Relaxed surfaces of FePdP (P-62m)

Miller indices refer to the conventional cell with roughly a = 6.0 Å, c = 3.6 Å. A slab's termination, or an adsorbate's site, needn't be the most stable one. Unless it was free, the lattice is the bulk crystal's, which may come from another functional.

A (11-21) slab (12 Fe, 12 P and 12 Pd atoms, net moment 0.7 μB), relaxed in r2SCAN with the first 18 atoms held:
36
Lattice="7.0528 0 0 0.6999 7.018 0 0 0 22.3871" pbc="T T F"
P 2.565 2.292 5.951
P 5.217 4.693 5.951
Pd 0.514 3.902 6.182
Pd 3.819 6.894 6.182
Fe 0.652 1.196 6.53
Pd 5.07 2.19 6.522
Fe 6.498 6.488 6.53
P 1.671 5.945 6.871
Fe 3.228 4.226 6.996
P 4.474 0.223 8.209
P 7.087 2.588 8.209
Pd 2.505 1.856 8.412
Pd 5.657 4.71 8.412
Fe 1.32 4.397 8.794
Fe 3.246 6.141 8.794
Pd 6.964 0.098 8.947
Fe 5.15 2.102 9.359
P 3.562 3.856 9.359
P 1.983 0.458 10.537
P 7.1 5.09 10.537
Pd 0.533 2.585 10.729
Pd 5.128 6.744 10.729
Fe 3.236 2.268 11.129
Fe 5.174 4.023 11.129
Pd 2.544 4.981 11.238
Fe 0.761 6.951 11.642
P 5.48 1.738 11.689
Pd 2.533 0.399 13.05
P 2.029 2.904 13.065
Pd 7.105 4.537 13.05
P 4.661 5.287 13.065
Fe 5.282 0.12 13.324
Fe 7.109 1.774 13.324
Pd 4.441 2.885 13.519
Fe 2.589 4.931 13.966
P 1.093 6.584 13.972

A (11-21) slab (12 Fe, 12 P and 12 Pd atoms, net moment 0.6 μB), relaxed in r2SCAN with the first 18 atoms held:
36
Lattice="7.0528 0 0 0.6999 7.018 0 0 0 22.3871" pbc="T T F"
Fe 2.559 4.964 5.912
P 1.061 6.619 5.895
Pd 4.418 2.911 6.381
Fe 5.243 0.151 6.542
Fe 7.082 1.816 6.542
Pd 2.501 0.433 6.844
P 2.007 2.939 6.838
Pd 7.074 4.572 6.844
P 4.629 5.312 6.838
P 5.467 1.751 8.209
Fe 0.702 7.015 8.209
Pd 2.516 5.011 8.621
Fe 3.225 2.292 8.774
Fe 5.152 4.036 8.774
Pd 0.51 2.605 9.157
Pd 5.11 6.769 9.157
P 1.939 0.483 9.359
P 7.08 5.136 9.359
Fe 5.117 2.139 10.51
P 3.527 3.895 10.527
Pd 6.949 0.115 10.934
Fe 1.305 4.438 11.124
Fe 3.207 6.16 11.124
Pd 2.468 1.905 11.424
Pd 5.612 4.751 11.424
P 4.451 0.302 11.712
P 7.011 2.619 11.712
Fe 3.204 4.252 12.901
P 1.648 5.971 13.034
Fe 0.634 1.22 13.353
Pd 5.047 2.216 13.364
Fe 6.476 6.509 13.353
Pd 0.486 3.929 13.716
Pd 3.795 6.924 13.716
P 2.54 2.319 13.915
P 5.193 4.72 13.915

A (11-21) slab with F added as an adsorbate (1 F, 12 Fe, 12 P and 12 Pd atoms, net moment 1.1 μB), relaxed in r2SCAN with the first 18 atoms held:
37
Lattice="7.0528 0 0 0.6999 7.018 0 0 0 22.3871" pbc="T T F"
P 2.565 2.292 5.951
P 5.217 4.693 5.951
Pd 0.514 3.902 6.182
Pd 3.819 6.894 6.182
Fe 0.652 1.196 6.53
Pd 5.07 2.19 6.522
Fe 6.498 6.488 6.53
P 1.671 5.945 6.871
Fe 3.228 4.226 6.996
P 4.474 0.223 8.209
P 7.087 2.588 8.209
Pd 2.505 1.856 8.412
Pd 5.657 4.71 8.412
Fe 1.32 4.397 8.794
Fe 3.246 6.141 8.794
Pd 6.964 0.098 8.947
Fe 5.15 2.102 9.359
P 3.562 3.856 9.359
P 1.977 0.465 10.528
P 7.094 5.097 10.528
Pd 0.527 2.596 10.72
Pd 5.117 6.751 10.72
Fe 3.233 2.274 11.117
Fe 5.169 4.026 11.117
Pd 2.553 4.971 11.297
Fe 0.76 6.952 11.631
P 5.471 1.748 11.68
Pd 2.502 0.418 13.044
P 2.003 2.922 13.015
Pd 7.088 4.57 13.044
P 4.647 5.314 13.015
Fe 5.253 0.14 13.309
Fe 7.093 1.805 13.309
Pd 4.443 2.883 13.501
P 1.07 6.609 13.916
Fe 2.618 4.9 14.134
F 2.892 4.597 15.851

A (11-21) slab with F added as an adsorbate (1 F, 12 Fe, 12 P and 12 Pd atoms, net moment 1.4 μB), relaxed in r2SCAN with the first 18 atoms held:
37
Lattice="7.0528 0 0 0.6999 7.018 0 0 0 22.3871" pbc="T T F"
Fe 2.559 4.964 5.912
P 1.061 6.619 5.895
Pd 4.418 2.911 6.381
Fe 5.243 0.151 6.542
Fe 7.082 1.816 6.542
Pd 2.501 0.433 6.844
P 2.007 2.939 6.838
Pd 7.074 4.572 6.844
P 4.629 5.312 6.838
P 5.467 1.751 8.209
Fe 0.702 7.015 8.209
Pd 2.516 5.011 8.621
Fe 3.225 2.292 8.774
Fe 5.152 4.036 8.774
Pd 0.51 2.605 9.157
Pd 5.11 6.769 9.157
P 1.939 0.483 9.359
P 7.08 5.136 9.359
Fe 5.122 2.133 10.505
P 3.53 3.892 10.514
Pd 6.952 0.112 10.993
Fe 1.309 4.409 11.093
Fe 3.235 6.153 11.093
Pd 2.467 1.885 11.442
Pd 5.632 4.75 11.442
P 4.464 0.279 11.733
P 7.032 2.604 11.733
Fe 3.211 4.244 12.87
P 1.678 5.937 12.927
Pd 4.97 2.3 13.25
Fe 0.648 1.214 13.477
Fe 6.48 6.494 13.477
Pd 0.507 3.948 13.694
Pd 3.774 6.905 13.694
P 2.56 2.338 13.963
P 5.172 4.702 13.963
F 6.493 0.619 14.922

A (11-21) slab with F added as an adsorbate (1 F, 12 Fe, 12 P and 12 Pd atoms, net moment 0.2 μB), relaxed in r2SCAN with the first 18 atoms held:
37
Lattice="7.0528 0 0 0.6999 7.018 0 0 0 22.3871" pbc="T T F"
P 2.565 2.292 5.951
P 5.217 4.693 5.951
Pd 0.514 3.902 6.182
Pd 3.819 6.894 6.182
Fe 0.652 1.196 6.53
Pd 5.07 2.19 6.522
Fe 6.498 6.488 6.53
P 1.671 5.945 6.871
Fe 3.228 4.226 6.996
P 4.474 0.223 8.209
P 7.087 2.588 8.209
Pd 2.505 1.856 8.412
Pd 5.657 4.71 8.412
Fe 1.32 4.397 8.794
Fe 3.246 6.141 8.794
Pd 6.964 0.098 8.947
Fe 5.15 2.102 9.359
P 3.562 3.856 9.359
P 1.966 0.469 10.528
P 7.091 5.108 10.528
Pd 0.538 2.579 10.758
Pd 5.134 6.739 10.758
Fe 3.244 2.264 11.111
Fe 5.178 4.014 11.111
Pd 2.528 4.998 11.218
P 5.505 1.71 11.664
Fe 0.722 6.994 11.671
Pd 2.583 0.322 12.993
P 2.06 2.855 13.044
Pd 7.176 4.48 12.993
P 4.707 5.252 13.044
Fe 5.354 0.04 13.502
Fe 7.181 1.695 13.502
Pd 4.44 2.887 13.452
P 1.238 6.424 13.879
Fe 2.688 4.822 13.977
F 5.74 1.451 14.949
